Relaxed structures from a DFT study of a free-standing (100) film of 6 cation layers cut from monoclinic (P21/c) Hf0.5Zr0.5O2; Hf and Zr in alternate planes, with 1 × (3 O replaced by 2 N) on each face per 27 Å² cell

They can include metastable forms, forms that only their symmetry keeps from distorting, and reference structures, such as a clean host or a free molecule. Many lattices were held, and may come from another functional. Learned potentials proposed many of the starting structures, and made any amorphous part.

A film (6 Hf, 4 N, 18 O and 6 Zr atoms), relaxed in r2SCAN+rVV10:
34
Lattice="5.2088 0 0 0 5.2685 0 0 0 28.6" pbc="T T F"
O 1.281 1.644 7.013
Zr 2.364 0.5 8.302
Hf 0.228 2.712 8.341
N 3.9 1.58 8.943
O 3.916 4.197 8.868
O 1.266 4.258 9.291
N 1.325 1.628 9.649
Zr 4.968 0.291 10.38
Hf 2.832 2.957 10.384
O 3.321 4.776 11.345
O 4.346 2.121 11.434
O 1.744 2.907 12.145
O 0.741 0.241 12.192
Hf 0.197 2.064 13.181
Zr 2.353 4.701 13.175
O 3.836 0.739 14.032
O 3.932 3.355 14.024
O 1.328 0.849 14.575
O 1.232 3.465 14.568
Hf 2.801 2.14 15.419
Zr 4.958 4.771 15.425
O 3.347 3.962 16.408
O 4.349 1.297 16.455
O 1.741 2.083 17.164
O 0.718 4.697 17.255
Hf 0.228 1.246 18.215
Zr 2.363 3.911 18.219
N 3.93 2.574 18.951
O 3.871 5.213 19.307
O 1.311 0.005 19.734
N 1.296 2.622 19.656
Hf 2.832 1.49 20.259
Zr 4.969 3.702 20.298
O 3.887 2.556 21.587

A film (6 Hf, 4 N, 18 O and 6 Zr atoms), relaxed in r2SCAN+rVV10:
34
Lattice="5.2088 0 0 0 5.2685 0 0 0 28.5" pbc="T T F"
O 1.276 1.579 6.982
Zr 2.34 0.393 8.262
Hf 0.276 2.697 8.313
O 3.907 4.121 8.774
O 3.934 1.51 8.912
N 1.269 4.231 9.217
N 1.37 1.582 9.606
Zr 5.054 0.21 10.335
Hf 2.806 2.975 10.331
O 4.418 2.165 11.315
O 3.328 4.802 11.276
O 1.796 2.897 12.106
O 0.732 0.212 12.155
Hf 0.2 2.08 13.095
Zr 2.386 4.715 13.118
O 3.857 0.762 13.962
O 3.952 3.373 13.953
O 1.349 0.868 14.503
O 1.248 3.481 14.502
Hf 2.816 2.159 15.35
Zr 4.983 4.791 15.356
O 3.364 3.984 16.335
O 4.369 1.317 16.385
O 1.762 2.101 17.097
O 0.735 4.715 17.187
Hf 0.245 1.266 18.146
Zr 2.383 3.932 18.15
N 3.948 2.594 18.882
O 3.89 5.233 19.238
N 1.314 2.641 19.587
O 1.331 0.024 19.665
Hf 2.85 1.509 20.19
Zr 4.987 3.72 20.229
O 3.906 2.574 21.518

A film (6 Hf, 4 N, 18 O and 6 Zr atoms), relaxed in r2SCAN+rVV10:
34
Lattice="5.2088 0 0 0 5.2685 0 0 0 28.5" pbc="T T F"
O 1.305 1.623 6.983
Zr 2.388 0.48 8.272
Hf 0.251 2.691 8.311
O 3.941 4.175 8.838
N 3.925 1.558 8.912
O 1.291 4.236 9.26
N 1.35 1.607 9.619
Zr 4.994 0.268 10.35
Hf 2.856 2.935 10.354
O 3.344 4.758 11.312
O 4.373 2.099 11.402
O 1.772 2.885 12.118
O 0.764 0.216 12.164
Hf 0.221 2.044 13.149
Zr 2.388 4.683 13.144
O 3.864 0.723 14.011
O 3.964 3.339 13.983
O 1.363 0.833 14.537
O 1.267 3.444 14.545
Hf 2.829 2.127 15.376
Zr 5.013 4.759 15.407
O 4.451 1.377 16.378
O 3.386 3.94 16.363
O 1.855 2.025 17.198
O 0.774 4.698 17.2
Hf 0.174 1.331 18.168
Zr 2.415 3.854 18.166
N 3.855 5.244 18.895
N 3.972 2.601 19.272
O 1.281 0.05 19.597
O 1.325 2.671 19.732
Hf 2.871 1.168 20.197
Zr 4.931 4.123 20.228
O 3.879 0.04 21.517

A film (6 Hf, 4 N, 18 O and 6 Zr atoms), relaxed in r2SCAN+rVV10:
34
Lattice="5.2088 0 0 0 5.2685 0 0 0 28.6" pbc="T T F"
O 1.276 4.204 7.011
Zr 2.362 0.101 8.288
Hf 0.227 3.153 8.347
O 3.903 1.628 8.858
N 3.882 4.259 8.934
O 1.356 1.68 9.3
N 1.259 4.31 9.643
Zr 4.952 0.366 10.385
Hf 2.824 2.981 10.375
O 4.426 2.181 11.371
O 3.42 4.769 11.421
O 0.801 0.305 12.174
O 1.796 2.894 12.153
Hf 0.226 2.09 13.179
Zr 2.377 4.724 13.178
O 3.862 0.765 14.033
O 3.955 3.371 14.025
O 1.351 0.877 14.575
O 1.257 3.482 14.569
Hf 2.83 2.159 15.421
Zr 4.981 4.793 15.423
O 4.402 1.356 16.447
O 3.404 3.945 16.426
O 1.822 2.068 17.229
O 0.814 4.748 17.182
Hf 0.219 1.27 18.226
Zr 2.347 3.884 18.216
N 3.863 5.208 18.957
O 3.96 2.569 19.301
O 1.299 2.623 19.741
N 1.277 5.262 19.668
Hf 2.832 1.096 20.253
Zr 4.967 4.148 20.312
O 3.882 0.045 21.589

A film (6 Hf, 4 N, 18 O and 6 Zr atoms), relaxed in r2SCAN+rVV10:
34
Lattice="5.2088 0 0 0 5.2685 0 0 0 28.5" pbc="T T F"
O 1.309 4.16 6.984
Zr 2.396 0.056 8.261
Hf 0.26 3.107 8.32
O 3.937 1.581 8.83
N 3.915 4.212 8.905
O 1.389 1.634 9.274
N 1.293 4.264 9.616
Hf 2.856 2.933 10.347
Zr 4.987 0.319 10.358
O 4.465 2.14 11.339
O 3.453 4.725 11.39
O 1.836 2.845 12.128
O 0.834 0.258 12.15
Hf 0.253 2.048 13.149
Zr 2.419 4.681 13.15
O 3.893 0.728 13.992
O 3.994 3.333 14.004
O 1.286 3.442 14.533
O 1.381 0.832 14.554
Hf 2.839 2.125 15.405
Zr 5.027 4.76 15.383
O 3.363 4 16.341
O 4.432 1.31 16.393
O 1.845 2.043 17.183
O 0.75 4.674 17.227
Hf 0.23 1.236 18.169
Zr 2.48 4 18.161
N 4.002 2.628 18.892
N 3.9 5.249 19.278
O 1.357 2.701 19.582
O 1.329 0.091 19.732
Hf 2.907 1.514 20.185
Zr 4.97 3.819 20.236
O 3.906 2.633 21.516

A film (6 Hf, 4 N, 18 O and 6 Zr atoms), relaxed in r2SCAN+rVV10:
34
Lattice="5.2088 0 0 0 5.2685 0 0 0 28.5" pbc="T T F"
O 1.287 1.539 7.006
Zr 2.353 0.353 8.287
Hf 0.288 2.658 8.338
O 3.918 4.081 8.794
O 3.948 1.469 8.937
N 1.28 4.193 9.242
N 1.384 1.544 9.631
Zr 5.071 0.172 10.361
Hf 2.818 2.939 10.354
O 4.437 2.138 11.334
O 3.338 4.773 11.293
O 1.814 2.865 12.13
O 0.743 0.178 12.183
Hf 0.211 2.055 13.115
Zr 2.411 4.689 13.137
O 3.87 0.741 13.978
O 3.972 3.351 13.974
O 1.367 0.843 14.524
O 1.266 3.453 14.523
Hf 2.815 2.139 15.384
Zr 5.016 4.774 15.363
O 3.348 4.016 16.316
O 4.419 1.329 16.369
O 1.833 2.055 17.164
O 0.734 4.69 17.208
Hf 0.213 1.256 18.146
Zr 2.468 4.02 18.138
N 3.988 2.649 18.87
N 3.885 0.001 19.255
O 1.343 2.723 19.559
O 1.314 0.112 19.712
Hf 2.892 1.535 20.163
Zr 4.957 3.841 20.213
O 3.891 2.655 21.494
